Relaxed crystal structures

PbS (P4/ncc), relaxed in r2SCAN+rVV10:
{"group": "P4/ncc", "origin": 2, "cell": {"a": 9.382, "c": 12.034}, "sites": [["Pb", "4c", 0.25, 0.25, 0.123], ["S", "4c", 0.25, 0.25, 0.8802], ["Pb", "16g", 0.6568, 0.4519, 0.1179], ["S", "16g", 0.6509, 0.4524, 0.8951]]}

PbS (P4/ncc), relaxed in r2SCANh:
{"group": "P4/ncc", "origin": 2, "cell": {"a": 9.424, "c": 12.377}, "sites": [["Pb", "4c", 0.25, 0.25, 0.1176], ["S", "4c", 0.25, 0.25, 0.8934], ["Pb", "16g", 0.6556, 0.4514, 0.1144], ["S", "16g", 0.651, 0.4511, 0.8992]]}

PbS (P21/c), relaxed in r2SCAN+rVV10:
{"group": "P2_1/n", "cell": {"a": 9.375, "b": 9.381, "c": 12.142, "beta": 94.21}, "sites": [["Pb", "4e", 0.9643, 0.1503, 0.1192], ["Pb", "4e", 0.5533, 0.3487, 0.1218], ["Pb", "4e", 0.1601, 0.5577, 0.1147], ["Pb", "4e", 0.7607, 0.747, 0.119], ["Pb", "4e", 0.3634, 0.9448, 0.1158], ["S", "4e", 0.4617, 0.6484, 0.1042], ["S", "4e", 0.0591, 0.8515, 0.1081], ["S", "4e", 0.66, 0.0516, 0.1043], ["S", "4e", 0.2597, 0.2493, 0.1026], ["S", "4e", 0.8608, 0.4495, 0.1057]]}

PbS (P-1), relaxed in r2SCAN+rVV10:
{"group": "P-1", "cell": {"a": 9.379, "b": 9.376, "c": 13.003, "alpha": 109.75, "beta": 98.04, "gamma": 89.98}, "sites": [["Pb", "2i", 0.2707, 0.3064, 0.1226], ["Pb", "2i", 0.6785, 0.5093, 0.119], ["Pb", "2i", 0.0734, 0.7118, 0.1189], ["Pb", "2i", 0.8653, 0.1038, 0.1156], ["Pb", "2i", 0.4768, 0.8976, 0.1155], ["Pb", "2i", 0.8275, 0.8962, 0.3801], ["Pb", "2i", 0.6278, 0.4857, 0.3788], ["Pb", "2i", 0.419, 0.0956, 0.3846], ["Pb", "2i", 0.031, 0.2982, 0.3837], ["Pb", "2i", 0.2304, 0.6965, 0.3819], ["S", "2i", 0.7719, 0.7997, 0.1068], ["S", "2i", 0.3691, 0.5969, 0.1016], ["S", "2i", 0.9699, 0.3959, 0.1032], ["S", "2i", 0.1724, 1.0013, 0.1062], ["S", "2i", 0.5681, 0.2002, 0.1065], ["S", "2i", 0.3311, 0.4024, 0.3958], ["S", "2i", 0.5301, 0.8008, 0.3943], ["S", "2i", 0.7309, 0.2012, 0.3963], ["S", "2i", 0.1281, -0.0018, 0.3922], ["S", "2i", 0.9281, 0.6009, 0.3958]]}

PbS (C2/c), relaxed in r2SCAN+rVV10:
{"group": "C2/c", "cell": {"a": 13.264, "b": 13.251, "c": 12.956, "beta": 110.57}, "sites": [["Pb", "8f", 0.693, 0.6987, 0.1192], ["Pb", "8f", 0.3888, 0.8022, 0.1217], ["Pb", "8f", 0.0851, 0.8967, 0.1178], ["Pb", "8f", 0.2919, 0.5029, 0.1175], ["Pb", "8f", 0.9917, 0.5999, 0.114], ["S", "8f", 0.1856, 0.7006, 0.1017], ["S", "8f", 0.8852, 0.8, 0.1065], ["S", "8f", 0.5858, 0.8993, 0.1066], ["S", "8f", 0.7869, 0.5004, 0.1032], ["S", "8f", 0.4859, 0.6003, 0.1031]]}

PbS3 (P-421m), relaxed in r2SCAN+rVV10:
{"group": "P-42_1m", "cell": {"a": 6.782, "c": 3.824}, "sites": [["Pb", "2a", 0, 0, 0], ["S", "2c", 0, 0.5, 0.2179], ["S", "4e", 0.1833, 0.6833, 0.5077]]}

PbS (P-1), relaxed in r2SCAN+rVV10:
{"group": "P-1", "cell": {"a": 9.38, "b": 9.381, "c": 24.592, "alpha": 85.62, "beta": 80.2, "gamma": 89.98}, "sites": [["Pb", "2i", 0.0161, 0.1394, 0.06], ["Pb", "2i", 0.0223, 0.6445, 0.5588], ["Pb", "2i", 0.0701, 0.5085, 0.6913], ["Pb", "2i", 0.0915, 0.2197, 0.1908], ["Pb", "2i", 0.1122, 0.1875, 0.8106], ["Pb", "2i", 0.1339, 0.8833, 0.3089], ["Pb", "2i", 0.1732, 0.4592, 0.9417], ["Pb", "2i", 0.1829, 0.9635, 0.4416], ["Pb", "2i", 0.2226, 0.2377, 0.5612], ["Pb", "2i", 0.2254, 0.7427, 0.0591], ["Pb", "2i", 0.2572, 0.9112, 0.6914], ["Pb", "2i", 0.2962, 0.613, 0.1909], ["Pb", "2i", 0.3148, 0.5932, 0.8077], ["Pb", "2i", 0.3338, 0.2904, 0.3115], ["Pb", "2i", 0.3695, 0.5598, 0.4413], ["Pb", "2i", 0.3774, 0.0704, 0.9417], ["Pb", "2i", 0.4255, 0.3397, 0.0596], ["Pb", "2i", 0.426, 0.8314, 0.5588], ["Pb", "2i", 0.464, 0.3029, 0.6907], ["Pb", "2i", 0.4816, 0.0178, 0.1919], ["S", "2i", 0.0177, 0.4867, 0.802], ["S", "2i", 0.0393, 0.1927, 0.3016], ["S", "2i", 0.0716, 0.6616, 0.4478], ["S", "2i", 0.0729, 0.1592, 0.9469], ["S", "2i", 0.1266, 0.4376, 0.0523], ["S", "2i", 0.1277, 0.9412, 0.5527], ["S", "2i", 0.1639, 0.2094, 0.6944], ["S", "2i", 0.1824, 0.9113, 0.1982], ["S", "2i", 0.2149, 0.8898, 0.8026], ["S", "2i", 0.2392, 0.5902, 0.3024], ["S", "2i", 0.273, 0.7593, 0.9481], ["S", "2i", 0.2749, 0.2611, 0.444], ["S", "2i", 0.3255, 0.5379, 0.5522], ["S", "2i", 0.3266, 0.0401, 0.0524], ["S", "2i", 0.3644, 0.6102, 0.6968], ["S", "2i", 0.385, 0.3135, 0.1947], ["S", "2i", 0.4141, 0.2864, 0.8016], ["S", "2i", 0.4365, 0.9932, 0.3028], ["S", "2i", 0.4751, 0.8593, 0.4478], ["S", "2i", 0.476, 0.3623, 0.9448]]}

PbS (P4/mnc), relaxed in r2SCAN+rVV10:
{"group": "P4/mnc", "cell": {"a": 9.38, "c": 17.962}, "sites": [["Pb", "2a", 0, 0, 0], ["Pb", "8h", 0.4014, 0.2064, 0], ["Pb", "4e", 0, 0, 0.3336], ["Pb", "16i", 0.0826, 0.3037, 0.1609], ["S", "2b", 0, 0, 0.5], ["S", "8h", 0.0963, 0.3003, 0], ["S", "4e", 0, 0, 0.1617], ["S", "16i", 0.4113, 0.1998, 0.1603]]}
